Relaxed structures from a DFT study of these cases:
- Al on Ga's site with added F near the interface of amorphous SiO2 on amorphous InGaZnO4 (model 2)
- Al on Ga's site near the interface of amorphous SiO2 on amorphous InGaZnO4 (model 2)

They can include metastable forms and reference structures, such as a clean host or a free molecule. Learned potentials proposed many of the starting structures, and made any amorphous part.

A periodic cell (AlGa19In20O150Si35Zn20, charge +1, net moment 1 μB), relaxed in r2SCAN:
245
Lattice="11 0 0 0 11 0 0 0 26.7144" pbc="T T T"
In 8.355 5.735 0.053
In 0.01 9.039 0.101
Zn 9.005 1.189 0.239
O 6.968 1.431 0.168
O 3.523 9.072 0.165
O 7.23 3.924 0.537
Zn 10.713 3.526 0.618
O 6.702 6.888 0.748
O 6.8 9.465 0.92
Zn 5.872 0.138 0.957
Ga 2.549 10.532 1.127
O 9.723 10.586 1.063
Zn 2.667 7.573 1.244
O 9.755 7.868 1.352
Zn 2.333 2.567 1.706
O 3.948 6.237 1.685
O 4.23 0.056 1.825
O 9.532 2.411 1.799
O 1.443 9.195 1.833
O 0.999 4.085 2.02
O 9.062 5.343 2.073
O 1.619 0.864 2.19
Zn 10.705 6.546 2.343
In 8.456 9.212 2.305
Zn 10.572 0.744 2.484
In 7.886 3.439 2.586
In 5.71 6.647 2.588
O 1.484 6.845 2.938
O 3.493 3.322 2.977
In 2.825 5.253 3.187
O 6.592 2.029 3.409
O 7.453 7.64 3.466
Ga 4.585 10.264 3.489
O 9.019 10.834 3.538
O 6.751 5.068 3.638
Ga 1.62 8.595 3.649
O 3.534 8.769 3.716
In 0.066 3.611 3.81
Ga 8.487 5.983 3.824
O 6.407 10.209 3.763
Zn 4.787 2.41 4.015
O 0.132 1.622 4.241
Zn 1.92 0.85 4.317
O 9.139 4.055 4.39
O 4.435 6.259 4.408
O 10.065 6.723 4.413
O 3.878 0.623 4.521
Ga 7.281 0.712 4.514
O 0.887 10.02 4.634
O 1.537 4.655 5.072
Zn 6.898 8.664 5.137
Zn 10.048 -0.001 5.203
Ga 5.726 5.145 5.325
Ga 3.726 7.726 5.445
O 1.794 7.792 5.534
O 4.563 3.647 5.6
O 8.644 1.299 5.665
O 5.051 9.025 5.955
O 8.408 9.545 6.019
Ga 2.759 3.637 6.134
In 0.247 6.345 6.11
O 6.64 6.731 6.123
O 2.326 1.821 6.239
O 6.198 0.965 6.253
In 9.027 3.253 6.396
O 7.041 4.223 6.391
In 4.316 0.07 6.543
Ga 1.101 9.475 6.474
O 10.992 10.988 6.926
O 3.966 6.687 7.013
O 9.547 5.314 7.098
Zn 6.133 2.72 7.281
Ga 7.732 5.795 7.32
O 2.695 9.889 7.267
Zn 7.864 0.429 7.362
Ga 0.889 1.511 7.418
O 10.882 3.036 7.378
O 10.873 8.328 7.432
Zn 5.556 7.737 7.501
Ga 9.051 8.833 7.567
O 2.804 4.136 7.889
O 8.038 2.305 8.123
O 1.054 6.1 8.163
O 8.193 7.403 8.336
Ga 2.963 5.979 8.36
O 4.405 0.635 8.596
Zn 10.946 4.535 8.621
O 8.372 10.129 8.749
Zn 3.333 2.561 8.903
O 5.387 3.072 9.007
O 5.421 8.776 9.027
O 1.671 1.478 9.083
O 7.205 5.226 9.06
Ga 0.655 7.823 9.222
In 3.532 9.717 9.19
O 2.561 7.742 9.53
Ga 8.597 2.711 9.819
O 4.207 5.801 9.768
Ga 8.707 6.179 9.816
Ga 5.654 4.654 9.924
O 0.497 9.588 10.007
Zn 9.815 10.575 10.025
O 9.966 1.513 10.122
O 9.518 4.387 10.133
O 10.313 7.085 10.221
In 6.994 8.944 10.329
In 5.224 1.363 10.467
Ga 0.688 1.996 10.53
O 3.691 2.736 10.879
O 1.092 3.779 10.926
O 7.35 2.162 11.096
Ga 3.697 7.047 11.138
O 3.474 10.599 11.071
O 7.869 7.122 11.172
O 6.073 10.641 11.304
O 8.707 9.741 11.503
Al 2.705 3.883 11.709
O 5.926 4.749 11.743
In 1.548 10.097 11.734
Zn 10.596 4.661 11.92
O 5.3 7.873 11.855
O 0.887 1.077 12.097
O 2.999 5.604 12.186
In 9.649 7.949 12.244
O 2.697 8.231 12.263
In 7.605 0.398 12.451
Zn 6.933 3.395 12.677
O 10.773 6.301 12.833
In 6.692 6.413 12.779
In 4.372 9.63 12.777
Zn 1.462 7.022 13.169
O 0.291 9.059 13.277
O 2.589 3.395 13.392
O 6.162 1.847 13.473
O 8.087 4.747 13.525
O 10.34 3.466 13.608
O 8.994 0.724 13.831
O 8.164 7.59 13.822
O 2.441 10.457 13.79
In 0.942 2.093 13.886
In 3.471 5.045 14.248
O 5.619 10.479 14.169
O 5.271 6.208 14.393
Si 1.127 9.837 14.474
Si 9.176 4.105 14.576
Si 5.608 0.993 14.751
O 0.169 0.058 14.989
O 2.174 6.476 15.055
Si 9.524 10.989 15.137
O 4.146 1.516 15.229
O 8.954 9.505 15.331
O 8.29 3.035 15.418
Si 8.161 8.112 15.355
O 4.015 8.225 15.587
O 1.634 2.466 15.726
Si 5.29 7.225 15.694
O 1.413 8.878 15.732
O 9.852 5.021 15.753
O 6.59 8.139 15.783
O 6.6 1.154 16.035
Si 2.513 7.743 16.035
Si 3.157 2.398 16.138
O 3.875 3.969 16.145
O 9.195 0.802 16.482
Si 7.985 1.867 16.487
O 8.863 7.241 16.5
O 5.082 6.211 16.939
Si 9.387 5.838 17.081
Si 4.642 4.734 17.421
O 2.544 7.499 17.615
O 3.161 1.94 17.673
O 5.908 3.88 17.858
O 8.214 5.074 17.893
O 7.975 2.428 17.999
O 10.538 6.164 18.169
O 0.741 0.775 18.419
Si 7.392 3.835 18.514
O 3.624 4.826 18.644
Si 2.015 1.761 18.795
Si 2.567 7.911 19.183
O 1.396 3.177 19.268
O 9.856 9.771 19.279
O 2.979 9.45 19.441
Si 10.85 0.046 19.577
Si 10.848 6.542 19.723
O 1.12 7.53 19.767
O 2.889 1.07 19.976
O 3.639 7.039 20
O 7.365 3.869 20.125
Si 3.793 5.449 20.141
O 9.925 1.13 20.374
O 0.128 5.144 20.515
O 9.687 7.419 20.461
Si 2.554 10.59 20.524
Si 9.29 8.983 20.628
O 0.957 10.496 20.639
Si 1.261 3.987 20.664
O 5.258 5.246 20.715
O 2.659 4.733 21.033
O 7.699 9.041 20.998
Si 6.496 4.463 21.361
Si 9.397 0.586 21.816
O 0.992 2.867 21.802
O 7.774 0.535 21.93
O 9.822 9.973 21.864
O 3.191 10.452 21.977
O 7.359 5.5 22.223
Si 7.241 10.009 22.248
O 5.875 3.276 22.264
O 5.651 9.877 22.344
O 10.042 1.518 22.965
Si 4.391 10.614 23.019
Si 0.465 2.267 23.194
O 4.846 1.122 23.361
O 9.615 4.972 23.405
O 8.855 7.399 23.402
Si 8.263 5.879 23.504
Si 5.294 2.642 23.609
O 7.83 9.716 23.744
O 1.382 1.216 24.049
O 3.943 3.378 24.194
O 0.482 3.483 24.25
O 0.925 6.021 24.301
Si 8.869 8.665 24.412
O 3.887 9.938 24.393
Si 10.773 4.895 24.502
O 6.442 2.8 24.76
O 3.203 7.369 24.83
O 7.523 5.622 24.891
O 10.284 9.22 24.901
Si 2.044 6.388 25.41
Si 3.995 8.678 25.386
O 5.576 8.331 25.471
Si 1.193 1.273 25.67
Si 3.451 3.534 25.722
O 8.165 8.148 25.815
O 2.742 4.971 25.931
O 10.216 4.912 26.052
O 10.77 1.833 26.213
O 2.364 2.374 26.272
O 1.516 10.82 26.302
Si 6.346 2.887 26.376
O 1.291 7.16 26.619
Si 6.736 8.235 26.558
O 4.745 3.174 26.681

A periodic cell (AlGa19In20O150Si35Zn20, charge -1, net moment 1 μB), relaxed in r2SCAN:
245
Lattice="11 0 0 0 11 0 0 0 26.7144" pbc="T T T"
O 6.979 1.444 0.14
In 8.404 5.801 0.107
In 10.991 9.024 0.064
O 3.508 9.051 0.145
Zn 9.017 1.141 0.23
O 7.242 3.955 0.521
Zn 10.71 3.505 0.625
O 6.703 6.924 0.736
O 6.802 9.503 0.908
O 9.743 10.529 0.986
Zn 5.918 0.205 1.066
Ga 2.537 10.52 1.111
Zn 2.652 7.561 1.25
O 9.716 7.777 1.263
Zn 2.333 2.549 1.747
O 3.952 6.24 1.681
O 4.218 0.041 1.804
O 9.511 2.388 1.766
O 1.426 9.173 1.808
O 1.001 4.063 2.017
O 9.063 5.315 2.095
O 1.608 0.845 2.151
In 8.492 9.213 2.27
Zn 10.691 6.547 2.364
Zn 10.546 0.729 2.453
In 7.88 3.43 2.58
In 5.71 6.667 2.592
O 3.556 3.337 2.929
O 1.479 6.834 2.934
In 2.839 5.244 3.195
O 6.583 1.972 3.324
O 7.463 7.638 3.456
Ga 4.544 10.259 3.481
O 8.931 10.812 3.535
O 6.732 5.061 3.64
Ga 1.608 8.59 3.642
O 3.514 8.752 3.697
O 6.35 10.185 3.748
In 0.061 3.628 3.827
Ga 8.473 5.973 3.844
Zn 4.806 2.394 4.014
O 0.146 1.643 4.243
Zn 1.899 0.83 4.271
Ga 7.346 0.659 4.422
O 9.119 4.064 4.396
O 4.428 6.264 4.417
O 10.055 6.736 4.41
O 3.84 0.633 4.492
O 0.895 10.021 4.618
O 1.555 4.649 5.078
Zn 6.866 8.677 5.117
Zn 10.074 0.1 5.156
Ga 5.717 5.144 5.332
Ga 3.705 7.724 5.452
O 1.78 7.793 5.537
O 8.608 1.338 5.642
O 4.558 3.641 5.586
O 5.011 9.027 5.957
Ga 2.764 3.619 6.143
In 0.244 6.344 6.106
O 6.635 6.732 6.135
O 8.29 9.568 6.1
O 6.153 0.969 6.237
O 2.359 1.799 6.296
In 9.008 3.241 6.402
O 7.02 4.224 6.42
In 4.268 0.103 6.527
Ga 1.073 9.488 6.468
O 10.974 10.982 6.941
O 3.958 6.688 7.028
O 9.533 5.312 7.118
Zn 7.833 0.385 7.286
Zn 6.133 2.684 7.282
Ga 7.713 5.791 7.34
O 2.672 9.888 7.271
Ga 0.885 1.491 7.429
O 10.874 3.021 7.386
O 10.853 8.321 7.439
Zn 5.547 7.761 7.49
Ga 9.033 8.833 7.575
O 2.806 4.127 7.901
O 8.038 2.27 8.132
O 1.054 6.102 8.183
Ga 2.963 5.963 8.367
O 8.188 7.4 8.372
O 4.388 0.629 8.61
Zn 10.925 4.539 8.589
O 8.368 10.13 8.782
Zn 3.327 2.542 8.905
O 5.392 3.058 9.02
O 1.653 1.475 9.11
O 7.205 5.218 9.094
O 5.412 8.752 9.057
Ga 0.654 7.815 9.22
In 3.527 9.711 9.18
O 2.565 7.737 9.557
Ga 8.595 2.713 9.808
O 4.193 5.778 9.791
Ga 8.712 6.178 9.829
Ga 5.646 4.638 9.937
O 0.514 9.581 10.018
Zn 9.846 10.579 9.993
O 9.525 4.387 10.147
O 9.949 1.514 10.191
O 10.325 7.08 10.251
In 7.042 8.968 10.284
In 5.221 1.342 10.462
Ga 0.679 2 10.553
O 3.695 2.732 10.895
O 1.095 3.768 10.989
O 7.355 2.178 11.11
Ga 3.689 7.056 11.133
O 3.489 10.6 11.079
O 7.879 7.136 11.189
O 6.099 10.63 11.333
O 8.75 9.753 11.516
Al 2.719 3.881 11.726
In 1.564 10.094 11.743
O 5.907 4.749 11.771
Zn 10.593 4.678 11.915
O 5.285 7.849 11.885
O 0.892 1.069 12.119
O 2.985 5.612 12.199
In 9.661 7.954 12.247
O 2.697 8.239 12.285
In 7.679 0.428 12.402
Zn 6.919 3.392 12.682
In 6.692 6.424 12.775
In 4.411 9.638 12.755
O 10.764 6.297 12.874
Zn 1.458 7.026 13.161
O 0.298 9.06 13.312
O 2.629 3.398 13.42
O 6.205 1.819 13.495
O 10.342 3.457 13.628
O 8.077 4.738 13.557
O 8.167 7.594 13.845
O 2.449 10.474 13.813
O 8.986 0.719 13.876
In 0.965 2.104 13.886
In 3.496 5.076 14.235
O 5.584 10.455 14.228
O 5.296 6.222 14.429
Si 1.141 9.845 14.491
Si 9.178 4.095 14.587
Si 5.626 0.975 14.761
O 0.179 0.059 15.025
O 2.187 6.483 15.073
O 4.174 1.544 15.236
Si 9.537 10.982 15.165
Si 8.171 8.112 15.373
O 8.979 9.495 15.378
O 8.301 3.035 15.456
O 4.029 8.229 15.638
O 1.648 2.474 15.737
Si 5.308 7.238 15.724
O 9.863 5.011 15.767
O 6.607 8.155 15.827
O 1.433 8.893 15.761
Si 2.522 7.747 16.048
O 6.607 1.14 16.062
Si 3.177 2.421 16.129
O 3.892 3.992 16.154
O 9.204 0.793 16.517
Si 7.99 1.854 16.506
O 8.862 7.228 16.521
O 5.112 6.224 16.977
Si 9.401 5.829 17.087
Si 4.658 4.745 17.429
O 2.54 7.486 17.632
O 3.185 1.961 17.669
O 5.92 3.887 17.875
O 8.245 5.061 17.922
O 7.972 2.414 18.023
O 10.563 6.164 18.167
O 0.761 0.781 18.396
Si 7.403 3.828 18.529
O 3.636 4.829 18.652
Si 2.031 1.773 18.775
Si 2.574 7.909 19.192
O 9.876 9.772 19.248
O 1.404 3.184 19.257
O 2.993 9.448 19.441
Si 10.864 0.051 19.549
Si 10.858 6.543 19.721
O 1.129 7.532 19.788
O 2.901 1.077 19.957
O 3.646 7.04 20.015
O 7.373 3.867 20.14
Si 3.801 5.447 20.149
O 9.935 1.138 20.336
O 9.688 7.425 20.438
O 0.133 5.143 20.512
Si 2.567 10.6 20.513
Si 9.295 8.992 20.598
O 0.969 10.505 20.616
Si 1.265 3.984 20.659
O 5.264 5.242 20.725
O 2.661 4.731 21.033
O 7.703 9.057 20.955
Si 6.492 4.444 21.377
Si 9.398 0.597 21.779
O 0.994 2.853 21.781
O 9.829 9.986 21.823
O 7.774 0.547 21.867
O 3.205 10.475 21.961
O 5.855 3.239 22.241
Si 7.247 10.023 22.213
O 7.337 5.464 22.266
O 5.657 9.879 22.312
O 10.035 1.525 22.93
Si 4.402 10.606 23.017
Si 0.463 2.264 23.183
O 4.873 1.102 23.381
O 9.623 5.007 23.401
O 8.79 7.419 23.355
Si 8.258 5.888 23.528
Si 5.303 2.632 23.615
O 7.859 9.759 23.697
O 1.379 1.212 24.024
O 3.947 3.366 24.177
O 0.472 3.488 24.217
O 0.944 6.01 24.28
Si 8.867 8.677 24.38
O 3.875 9.909 24.361
Si 10.778 4.901 24.505
O 6.463 2.827 24.74
O 3.221 7.349 24.802
O 10.315 9.159 24.827
O 7.562 5.648 24.933
Si 2.059 6.378 25.396
Si 3.994 8.665 25.379
O 5.579 8.346 25.451
Si 1.205 1.265 25.656
Si 3.461 3.522 25.715
O 8.148 8.211 25.781
O 2.756 4.961 25.908
O 10.231 4.907 26.049
O 10.781 1.83 26.18
O 2.378 2.362 26.239
O 1.537 10.807 26.258
Si 6.373 2.909 26.367
O 1.302 7.152 26.592
Si 6.733 8.275 26.553
O 4.765 3.177 26.654

A periodic cell (AlGa19In20O150Si35Zn20), relaxed in r2SCAN:
245
Lattice="11 0 0 0 11 0 0 0 26.7144" pbc="T T T"
In 8.394 5.777 0.086
In 10.994 9.034 0.07
Zn 9.023 1.156 0.235
O 6.983 1.443 0.157
O 3.522 9.057 0.153
O 7.246 3.945 0.53
Zn 10.721 3.514 0.618
O 6.708 6.907 0.742
O 6.803 9.484 0.908
Zn 5.898 0.171 1.001
O 9.745 10.545 0.994
Ga 2.544 10.524 1.112
Zn 2.662 7.567 1.244
O 9.733 7.81 1.297
Zn 2.349 2.554 1.726
O 3.957 6.244 1.687
O 4.226 0.05 1.804
O 9.532 2.405 1.787
O 1.439 9.178 1.816
O 1.012 4.077 2.018
O 9.071 5.328 2.09
O 1.621 0.853 2.162
Zn 10.706 6.553 2.349
In 8.492 9.23 2.27
Zn 10.561 0.73 2.45
In 7.889 3.437 2.583
In 5.719 6.663 2.591
O 1.485 6.836 2.943
O 3.533 3.331 2.959
In 2.839 5.248 3.19
O 6.597 2.002 3.363
O 7.465 7.644 3.459
Ga 4.557 10.268 3.477
O 8.937 10.82 3.542
O 6.747 5.069 3.642
Ga 1.62 8.595 3.641
O 3.526 8.761 3.706
In 0.059 3.617 3.802
Ga 8.485 5.986 3.832
O 6.36 10.193 3.755
Zn 4.811 2.401 4.021
Zn 1.913 0.837 4.267
O 0.157 1.645 4.253
Ga 7.357 0.667 4.426
O 9.138 4.07 4.397
O 4.436 6.267 4.412
O 10.063 6.738 4.416
O 3.853 0.635 4.498
O 0.909 10.023 4.62
O 1.54 4.648 5.077
Zn 6.873 8.684 5.116
Zn 10.084 0.102 5.156
Ga 5.723 5.147 5.33
Ga 3.714 7.728 5.448
O 1.786 7.791 5.54
O 8.619 1.339 5.65
O 4.557 3.654 5.59
O 5.023 9.027 5.963
Ga 2.762 3.627 6.139
In 0.247 6.348 6.104
O 6.641 6.731 6.131
O 8.297 9.57 6.1
O 6.162 0.971 6.245
O 2.366 1.807 6.293
In 9.017 3.242 6.399
O 7.032 4.224 6.41
In 4.282 0.099 6.528
Ga 1.082 9.491 6.466
O 10.984 10.983 6.939
O 3.964 6.687 7.019
O 9.544 5.312 7.106
Zn 7.844 0.386 7.291
Zn 6.146 2.687 7.279
Ga 7.724 5.79 7.329
O 2.682 9.888 7.269
Ga 0.891 1.494 7.423
O 10.881 3.023 7.384
O 10.857 8.325 7.433
Zn 5.556 7.754 7.487
Ga 9.036 8.834 7.576
O 2.802 4.135 7.897
O 8.044 2.275 8.131
O 1.053 6.102 8.166
Ga 2.965 5.973 8.36
O 8.197 7.395 8.359
O 4.398 0.624 8.608
Zn 10.935 4.536 8.594
O 8.368 10.126 8.783
Zn 3.329 2.549 8.899
O 5.389 3.064 9.006
O 1.662 1.475 9.101
O 7.209 5.216 9.078
O 5.418 8.744 9.051
Ga 0.652 7.818 9.213
In 3.538 9.708 9.177
O 2.562 7.737 9.539
Ga 8.598 2.707 9.81
O 4.199 5.786 9.779
Ga 8.712 6.175 9.822
Ga 5.651 4.643 9.924
O 0.501 9.579 10.014
Zn 9.833 10.58 10.009
O 9.527 4.384 10.136
O 9.958 1.514 10.176
O 10.325 7.076 10.236
In 7.033 8.962 10.294
In 5.231 1.353 10.452
Ga 0.687 1.996 10.545
O 3.701 2.728 10.886
O 1.1 3.77 10.963
O 7.352 2.169 11.1
Ga 3.696 7.047 11.133
O 3.484 10.584 11.07
O 7.877 7.131 11.177
O 6.089 10.635 11.309
O 8.731 9.745 11.516
Al 2.72 3.874 11.718
In 1.559 10.088 11.734
O 5.92 4.748 11.751
Zn 10.599 4.668 11.913
O 5.292 7.856 11.874
O 0.902 1.068 12.109
O 2.998 5.601 12.193
In 9.657 7.949 12.243
O 2.695 8.226 12.269
In 7.641 0.411 12.424
Zn 6.928 3.393 12.675
In 6.694 6.418 12.771
In 4.392 9.628 12.763
O 10.768 6.295 12.853
Zn 1.462 7.016 13.162
O 0.296 9.056 13.288
O 2.618 3.39 13.407
O 6.186 1.832 13.48
O 8.087 4.739 13.534
O 10.346 3.459 13.614
O 8.992 0.72 13.849
O 8.168 7.586 13.829
O 2.451 10.454 13.797
In 0.958 2.096 13.884
In 3.487 5.056 14.241
O 5.606 10.465 14.189
O 5.288 6.207 14.408
Si 1.137 9.835 14.477
Si 9.18 4.098 14.577
Si 5.62 0.981 14.752
O 0.178 0.054 15
O 2.183 6.474 15.062
Si 9.534 10.982 15.145
O 4.163 1.525 15.229
O 8.97 9.496 15.347
O 8.298 3.033 15.431
Si 8.169 8.108 15.36
O 4.024 8.222 15.602
O 1.645 2.466 15.73
Si 5.302 7.227 15.703
O 1.424 8.879 15.74
O 9.86 5.014 15.755
O 6.601 8.144 15.798
O 6.609 1.142 16.043
Si 2.521 7.741 16.037
Si 3.171 2.405 16.131
O 3.888 3.977 16.146
O 9.204 0.795 16.493
Si 7.992 1.857 16.491
O 8.864 7.231 16.507
O 5.099 6.215 16.954
Si 9.398 5.831 17.081
Si 4.655 4.736 17.422
O 2.55 7.493 17.619
O 3.179 1.949 17.669
O 5.92 3.881 17.86
O 8.236 5.062 17.906
O 7.977 2.417 18.005
O 10.556 6.163 18.162
O 0.758 0.776 18.404
Si 7.402 3.827 18.519
O 3.635 4.824 18.645
Si 2.029 1.765 18.783
Si 2.578 7.908 19.185
O 1.405 3.178 19.26
O 9.873 9.771 19.258
O 2.994 9.447 19.44
Si 10.864 0.047 19.561
Si 10.858 6.541 19.717
O 1.132 7.527 19.772
O 2.902 1.072 19.964
O 3.651 7.036 20.002
O 7.372 3.861 20.129
Si 3.802 5.445 20.142
O 9.938 1.133 20.352
O 9.693 7.421 20.442
O 0.133 5.142 20.508
Si 2.568 10.593 20.517
Si 9.297 8.987 20.608
O 0.971 10.498 20.624
Si 1.267 3.984 20.659
O 5.265 5.236 20.718
O 2.663 4.732 21.029
O 7.706 9.05 20.971
Si 6.496 4.443 21.368
Si 9.404 0.59 21.795
O 0.997 2.86 21.789
O 9.832 9.978 21.837
O 7.782 0.541 21.894
O 3.206 10.465 21.967
O 5.866 3.246 22.248
O 7.348 5.467 22.248
Si 7.251 10.015 22.227
O 5.661 9.878 22.325
O 10.046 1.518 22.945
Si 4.404 10.607 23.019
Si 0.47 2.265 23.188
O 4.867 1.107 23.38
O 9.623 4.989 23.404
O 8.81 7.404 23.366
Si 8.261 5.877 23.518
Si 5.305 2.633 23.615
O 7.854 9.738 23.716
O 1.389 1.217 24.035
O 3.953 3.371 24.186
O 0.48 3.485 24.232
O 0.94 6.013 24.288
Si 8.875 8.663 24.387
O 3.886 9.917 24.374
Si 10.78 4.898 24.504
O 6.461 2.816 24.75
O 3.216 7.355 24.814
O 10.315 9.162 24.842
O 7.551 5.63 24.919
Si 2.055 6.381 25.403
Si 4 8.667 25.381
O 5.583 8.332 25.457
Si 1.209 1.27 25.662
Si 3.465 3.529 25.72
O 8.162 8.179 25.792
O 2.755 4.965 25.921
O 10.231 4.911 26.052
O 10.788 1.835 26.197
O 2.382 2.368 26.257
O 1.537 10.812 26.27
Si 6.371 2.903 26.373
O 1.301 7.152 26.606
Si 6.74 8.255 26.551
O 4.765 3.18 26.669

A periodic cell (AlGa19In20O150Si35Zn20), relaxed in r2SCAN:
245
Lattice="11 0 0 0 11 0 0 0 26.7144" pbc="T T T"
In 8.38 5.841 0.127
In 10.953 9.031 0.06
O 3.441 9.088 0.06
Zn 8.998 1.153 0.236
O 6.966 1.48 0.162
Zn 10.68 3.524 0.623
O 7.195 3.996 0.579
O 6.634 6.944 0.732
O 6.751 9.513 0.917
Zn 5.875 0.221 1.006
O 9.705 10.531 0.994
Ga 2.506 10.526 1.087
Zn 2.643 7.579 1.213
O 9.668 7.78 1.26
Zn 2.32 2.55 1.736
O 3.925 6.253 1.669
O 4.198 0.028 1.777
O 9.497 2.402 1.776
O 1.411 9.17 1.79
O 0.986 4.07 2.013
O 1.598 0.847 2.145
O 9.05 5.326 2.101
In 8.434 9.208 2.282
Zn 10.531 0.719 2.441
Zn 10.673 6.572 2.359
In 7.858 3.427 2.597
In 5.683 6.653 2.604
O 3.524 3.337 2.94
O 1.456 6.843 2.935
In 2.809 5.251 3.166
O 6.573 1.962 3.346
O 7.422 7.628 3.491
Ga 4.532 10.252 3.453
O 8.905 10.794 3.538
Ga 1.619 8.607 3.624
O 6.72 5.057 3.673
O 3.518 8.739 3.668
In 0.031 3.617 3.802
Ga 8.453 5.974 3.841
O 6.322 10.156 3.802
Zn 4.795 2.396 4.01
O 0.112 1.638 4.213
Zn 1.89 0.848 4.276
Ga 7.33 0.63 4.425
O 9.103 4.054 4.391
O 4.418 6.251 4.402
O 10.036 6.741 4.391
O 3.845 0.628 4.475
O 0.889 10.037 4.591
O 1.521 4.653 5.049
Zn 10.065 0.101 5.136
Zn 6.78 8.627 5.213
Ga 5.689 5.141 5.374
Ga 3.685 7.679 5.466
O 1.77 7.83 5.519
O 8.584 1.304 5.648
O 4.54 3.634 5.581
O 4.945 8.965 6.011
Ga 2.743 3.615 6.099
In 0.25 6.374 6.057
O 8.24 9.532 6.124
O 2.289 1.811 6.206
O 6.564 6.693 6.244
O 6.151 0.971 6.275
In 8.958 3.209 6.382
Ga 1.064 9.513 6.443
In 4.312 0.055 6.487
O 7.002 4.198 6.457
O 10.943 10.982 6.922
O 9.546 5.3 7.032
O 3.83 6.545 6.979
O 2.633 10.029 7.249
Zn 7.829 0.337 7.306
O 10.818 2.985 7.348
Ga 0.869 1.488 7.385
Zn 6.121 2.667 7.353
Ga 7.746 5.763 7.36
O 10.839 8.328 7.397
Ga 9.01 8.799 7.583
Zn 5.365 7.548 7.709
O 2.759 4.033 7.876
O 1.036 6.108 8.082
O 8.028 2.222 8.163
Ga 2.935 5.822 8.432
O 8.23 7.337 8.405
Zn 10.931 4.546 8.456
O 4.391 0.775 8.6
O 8.384 10.086 8.803
Zn 3.327 2.512 8.915
O 5.512 9.02 8.893
O 1.608 1.514 9.086
O 5.379 3.201 9.078
O 7.498 5.014 9.132
Ga 0.699 7.803 9.138
In 3.575 9.824 9.115
O 4.864 6.286 9.434
O 2.626 7.887 9.371
Ga 8.648 2.755 9.795
Ga 8.852 6.167 9.846
Ga 5.82 4.791 9.913
O 0.512 9.549 9.965
Zn 9.84 10.512 10.018
O 9.748 4.337 10.14
O 9.895 1.455 10.284
O 2.67 5.418 10.299
O 10.429 7.078 10.27
In 7.003 8.947 10.305
In 5.309 1.478 10.447
Ga 0.675 1.768 10.6
Ga 3.699 7.037 10.809
O 3.648 2.659 11.001
O 7.392 2.281 11.134
O 3.478 10.476 11.072
O 7.95 7.082 11.199
O 6.133 10.748 11.3
Al 2.693 4.053 11.402
O 8.729 9.705 11.546
O 1.053 3.323 11.604
In 1.627 9.757 11.699
O 5.871 4.818 11.779
O 5.375 7.927 11.776
Zn 10.599 4.631 11.949
O 0.863 0.694 12.078
O 2.728 7.903 12.17
In 9.697 7.925 12.286
In 7.766 0.472 12.363
Zn 6.885 3.445 12.704
In 4.528 9.648 12.695
O 2.78 5.106 12.791
In 6.702 6.494 12.786
O 10.742 6.234 12.912
Zn 1.538 6.729 13.149
O 0.388 8.957 13.363
O 6.319 1.821 13.576
In 0.756 2.04 13.59
O 8.034 4.789 13.612
O 10.262 3.452 13.721
O 9.185 0.725 13.777
O 2.645 10.223 13.768
O 8.197 7.649 13.894
O 5.796 10.383 14.163
In 3.621 5.103 14.535
O 5.356 6.353 14.48
Si 1.285 9.77 14.478
O 2.375 2.901 14.605
Si 9.116 4.141 14.655
Si 5.827 0.862 14.798
O 0.37 0.089 14.934
Si 9.702 0.014 15.104
O 2.259 6.498 15.237
O 4.375 1.32 15.397
Si 8.252 8.173 15.421
O 9.088 9.558 15.399
O 8.213 3.093 15.509
Si 3.298 2.403 15.818
O 9.857 5.018 15.827
Si 5.407 7.288 15.836
O 1.516 8.939 15.843
O 4.109 8.247 15.869
O 6.703 8.209 15.944
O 6.824 0.981 16.091
O 4.146 3.865 16.169
Si 2.575 7.775 16.191
O 9.435 0.927 16.405
Si 8.12 1.851 16.526
O 8.955 7.274 16.559
O 5.252 6.145 17.003
O 2.442 2.015 17.093
Si 9.44 5.862 17.15
Si 4.816 4.673 17.486
O 2.517 7.487 17.766
O 6.03 3.795 17.99
O 8.291 5.073 17.99
O 8.129 2.39 18.053
O 10.607 6.175 18.23
O 0.505 0.725 18.309
Si 1.773 1.732 18.523
Si 7.535 3.784 18.605
O 3.676 4.738 18.598
O 1.275 3.119 19.186
Si 2.585 7.851 19.335
O 9.85 9.682 19.308
O 2.892 1.007 19.449
Si 10.775 0.007 19.569
O 3.059 9.365 19.612
Si 10.87 6.509 19.805
O 1.137 7.501 19.94
Si 3.811 5.309 20.129
O 3.648 6.903 20.078
O 7.495 3.807 20.217
O 9.846 1.086 20.355
Si 2.599 10.71 20.392
O 0.136 5.08 20.547
O 9.678 7.359 20.519
Si 1.228 3.878 20.622
O 1.003 10.612 20.567
O 5.283 5.069 20.665
Si 9.274 8.924 20.669
O 2.667 4.551 20.963
O 7.68 8.997 21
Si 6.52 4.359 21.403
O 0.964 2.738 21.734
Si 9.347 0.553 21.811
O 3.282 10.93 21.818
O 7.726 0.499 21.879
O 9.827 9.952 21.857
Si 7.178 9.985 22.22
O 5.888 3.144 22.26
O 7.26 5.444 22.309
O 5.582 9.871 22.255
O 9.985 1.497 22.946
Si 4.374 10.668 22.972
Si 0.422 2.228 23.167
O 9.567 4.997 23.402
O 8.74 7.409 23.37
O 4.98 1.041 23.568
Si 8.206 5.879 23.552
Si 5.339 2.608 23.669
O 7.777 9.733 23.708
O 1.339 1.196 24.026
O 3.954 3.332 24.177
O 0.439 3.485 24.159
O 3.723 9.824 24.175
O 0.902 6 24.273
Si 8.806 8.67 24.392
Si 10.737 4.888 24.489
O 6.485 2.902 24.782
O 3.202 7.307 24.793
O 10.251 9.163 24.834
O 7.527 5.656 24.968
Si 3.929 8.675 25.298
Si 2.023 6.358 25.387
O 5.53 8.43 25.423
Si 1.161 1.269 25.655
Si 3.439 3.505 25.706
O 8.09 8.211 25.796
O 2.717 4.935 25.892
O 10.194 4.899 26.036
O 10.745 1.854 26.174
O 2.354 2.346 26.233
O 1.466 10.809 26.261
Si 6.354 2.949 26.403
Si 6.663 8.296 26.547
O 1.274 7.142 26.585
O 4.734 3.174 26.666
